Relaxed structures from a DFT study of N2 adsorbed on bare NiAl(110)

They can include metastable forms and reference structures, such as a clean host or a free molecule. Learned potentials proposed many of the starting structures, and made any amorphous part.

A slab (Al32N2Ni32), relaxed in r2SCAN+rVV10 with the first 32 atoms held:
66
Lattice="11.4299 0 0 -5.7149 8.0822 0 0 0 23" pbc="T T F"
Al 1.429 0 5
Al 4.286 0 5
Al 7.144 0 5
Al 10.001 0 5
Ni 0 2.021 5
Ni 2.857 2.021 5
Ni 5.715 2.021 5
Ni 8.572 2.021 5
Al -1.429 4.041 5
Al 1.429 4.041 5
Al 4.286 4.041 5
Al 7.144 4.041 5
Ni -2.857 6.062 5
Ni 0 6.062 5
Ni 2.857 6.062 5
Ni 5.715 6.062 5
Ni 0 0 7.021
Ni 2.857 0 7.021
Ni 5.715 0 7.021
Ni 8.572 0 7.021
Al -1.429 2.021 7.021
Al 1.429 2.021 7.021
Al 4.286 2.021 7.021
Al 7.144 2.021 7.021
Ni -2.857 4.041 7.021
Ni 0 4.041 7.021
Ni 2.857 4.041 7.021
Ni 5.715 4.041 7.021
Al -4.286 6.062 7.021
Al -1.429 6.062 7.021
Al 1.429 6.062 7.021
Al 4.286 6.062 7.021
Al 1.429 0 9.042
Al 4.286 0.001 9.042
Al 7.144 0 9.042
Al 10.001 0 9.042
Ni 0 2.021 9.013
Ni 2.857 2.021 9.014
Ni 5.715 2.021 9.014
Ni 8.572 2.021 9.013
Al -1.429 4.041 9.042
Al 1.428 4.041 9.042
Al 4.286 4.041 9.043
Al 7.144 4.041 9.041
Ni -2.858 6.062 9.013
Ni 0 6.062 9.013
Ni 2.857 6.062 9.014
Ni 5.715 6.062 9.014
Ni 0 0 10.946
Ni 2.857 0.001 10.946
Ni 5.715 0 10.946
Ni 8.572 0 10.946
Ni -2.858 4.041 10.946
Ni -0.001 4.041 10.947
Ni 2.857 4.041 10.947
Ni 5.717 4.041 10.947
Al -1.428 2.02 11.14
Al 1.428 2.021 11.142
Al 4.287 2.021 11.142
Al 7.144 2.02 11.142
Al -4.286 6.063 11.141
Al -1.428 6.063 11.14
Al 1.428 6.062 11.142
Al 4.287 6.062 11.142
N 8.798 3.509 14.833
N -2.505 4.594 14.849

A slab (Al32N2Ni32), relaxed in rev-vdW-DF2 with the first 32 atoms held:
66
Lattice="11.5225 0 0 -5.7612 8.1476 0 0 0 23.1863" pbc="T T F"
Al 1.441 0 5.04
Al 4.321 0 5.04
Al 7.202 0 5.04
Al 10.082 0 5.04
Ni 0 2.037 5.04
Ni 2.88 2.037 5.04
Ni 5.761 2.037 5.04
Ni 8.641 2.037 5.04
Al -1.441 4.074 5.04
Al 1.441 4.074 5.04
Al 4.321 4.074 5.04
Al 7.202 4.074 5.04
Ni -2.88 6.111 5.04
Ni 0 6.111 5.04
Ni 2.88 6.111 5.04
Ni 5.761 6.111 5.04
Ni 0 0 7.078
Ni 2.88 0 7.078
Ni 5.761 0 7.078
Ni 8.641 0 7.078
Al -1.441 2.037 7.078
Al 1.441 2.037 7.078
Al 4.321 2.037 7.078
Al 7.202 2.037 7.078
Ni -2.88 4.074 7.078
Ni 0 4.074 7.078
Ni 2.88 4.074 7.078
Ni 5.761 4.074 7.078
Al -4.321 6.111 7.078
Al -1.441 6.111 7.078
Al 1.441 6.111 7.078
Al 4.321 6.111 7.078
Al 1.441 0.002 9.107
Al 4.324 0.003 9.107
Ni -0.005 2.045 9.069
Ni 5.769 2.044 9.072
Ni 8.638 2.03 9.085
Ni 2.882 2.052 9.12
Al -1.449 4.074 9.107
Al 7.211 4.074 9.107
Ni -2.877 6.118 9.085
Ni -0.008 6.104 9.072
Ni 2.879 6.097 9.12
Ni 5.766 6.103 9.069
Al 1.437 8.145 9.107
Al 4.32 8.147 9.107
Al 1.462 4.075 9.167
Al 4.299 4.073 9.167
Ni 0 0 11.033
Ni 2.881 0.009 11.032
Ni 5.761 0 11.034
Ni -2.881 4.074 11.042
Ni -0.049 4.07 11.027
Ni 5.81 4.079 11.027
Ni 2.88 8.139 11.032
Al 1.399 2.005 11.188
Al 4.368 2.005 11.193
Al 10.07 2.028 11.246
Al -4.309 6.12 11.246
Al 1.393 6.143 11.193
Al 4.362 6.143 11.188
Al 7.205 2.028 11.254
Ni 2.881 4.074 11.325
Al -1.444 6.12 11.254
N 2.882 4.074 13.177
N 2.883 4.074 14.294

A slab (Al32N2Ni32), relaxed in vdW-DF2 with the first 32 atoms held:
66
Lattice="11.7522 0 0 -5.8761 8.3101 0 0 0 23.6486" pbc="T T F"
Al 1.469 0 5.141
Al 4.407 0 5.141
Al 7.346 0 5.141
Al 10.283 0 5.141
Ni 0 2.078 5.141
Ni 2.938 2.078 5.141
Ni 5.876 2.078 5.141
Ni 8.814 2.078 5.141
Al -1.469 4.155 5.141
Al 1.469 4.155 5.141
Al 4.407 4.155 5.141
Al 7.346 4.155 5.141
Ni -2.938 6.233 5.141
Ni 0 6.233 5.141
Ni 2.938 6.233 5.141
Ni 5.876 6.233 5.141
Ni 0 0 7.219
Ni 2.938 0 7.219
Ni 5.876 0 7.219
Ni 8.814 0 7.219
Al -1.469 2.078 7.219
Al 1.469 2.078 7.219
Al 4.407 2.078 7.219
Al 7.346 2.078 7.219
Ni -2.938 4.155 7.219
Ni 0 4.155 7.219
Ni 2.938 4.155 7.219
Ni 5.876 4.155 7.219
Al -4.407 6.233 7.219
Al -1.469 6.233 7.219
Al 1.469 6.233 7.219
Al 4.407 6.233 7.219
Ni 0 2.088 9.237
Ni 5.878 2.087 9.239
Ni -0.003 6.224 9.239
Ni 5.876 6.223 9.237
Al 1.468 -0.001 9.299
Al 4.411 0.001 9.3
Al 7.341 0 9.3
Al 10.283 0.001 9.299
Ni 2.939 2.091 9.284
Ni 8.811 2.072 9.254
Al -1.478 4.156 9.299
Al 7.353 4.155 9.299
Ni -2.935 6.239 9.254
Ni 2.937 6.22 9.284
Al 1.5 4.157 9.377
Al 4.376 4.154 9.376
Ni -0.001 0 11.271
Ni 2.938 0.01 11.269
Ni 5.876 0.001 11.271
Ni -2.938 4.156 11.28
Ni -0.054 4.151 11.266
Ni 5.928 4.16 11.267
Ni 2.938 8.301 11.269
Al 1.425 2.046 11.415
Al 4.458 2.047 11.422
Al 1.418 6.265 11.421
Al 4.45 6.265 11.417
Al 7.349 2.069 11.487
Al 10.269 2.069 11.479
Al -4.394 6.243 11.479
Al -1.474 6.243 11.487
Ni 2.938 4.155 11.607
N 2.925 4.154 13.555
N 2.912 4.153 14.67

A slab (Al32N2Ni32), relaxed in RPBE with the first 32 atoms held:
66
Lattice="11.6665 0 0 -5.8332 8.2494 0 0 0 23.4761" pbc="T T F"
Al 1.459 0 5.104
Al 4.375 0 5.104
Al 7.292 0 5.104
Al 10.208 0 5.104
Ni 0 2.063 5.104
Ni 2.916 2.063 5.104
Ni 5.833 2.063 5.104
Ni 8.749 2.063 5.104
Al -1.459 4.125 5.104
Al 1.459 4.125 5.104
Al 4.375 4.125 5.104
Al 7.292 4.125 5.104
Ni -2.916 6.188 5.104
Ni 0 6.188 5.104
Ni 2.916 6.188 5.104
Ni 5.833 6.188 5.104
Ni 0 0 7.166
Ni 2.916 0 7.166
Ni 5.833 0 7.166
Ni 8.749 0 7.166
Al -1.459 2.063 7.166
Al 1.459 2.063 7.166
Al 4.375 2.063 7.166
Al 7.292 2.063 7.166
Ni -2.916 4.125 7.166
Ni 0 4.125 7.166
Ni 2.916 4.125 7.166
Ni 5.833 4.125 7.166
Al -4.375 6.188 7.166
Al -1.459 6.188 7.166
Al 1.459 6.188 7.166
Al 4.375 6.188 7.166
Al 1.457 0.001 9.226
Al 4.379 0.002 9.226
Al 10.209 0 9.226
Ni -0.003 2.072 9.18
Ni 2.917 2.072 9.221
Ni 5.839 2.071 9.182
Ni 8.747 2.056 9.194
Al -1.467 4.125 9.226
Al 7.3 4.125 9.226
Ni -2.914 6.194 9.194
Ni -0.006 6.179 9.182
Ni 2.916 6.178 9.221
Ni 5.836 6.178 9.18
Al 1.454 8.248 9.226
Al 1.484 4.126 9.293
Al 4.349 4.124 9.293
Ni 0 0.001 11.185
Ni 2.917 0.013 11.181
Ni 5.833 0.001 11.185
Ni -2.917 4.126 11.193
Ni -0.052 4.122 11.178
Ni 5.884 4.13 11.179
Ni 2.916 8.238 11.181
Al 1.418 2.035 11.311
Al 4.42 2.035 11.315
Al 1.413 6.216 11.315
Al 4.414 6.215 11.312
Al 7.296 2.053 11.371
Al 10.196 2.053 11.363
Al -4.363 6.198 11.363
Al -1.463 6.198 11.371
Ni 2.916 4.125 11.513
N 2.912 4.122 13.394
N 2.909 4.12 14.514
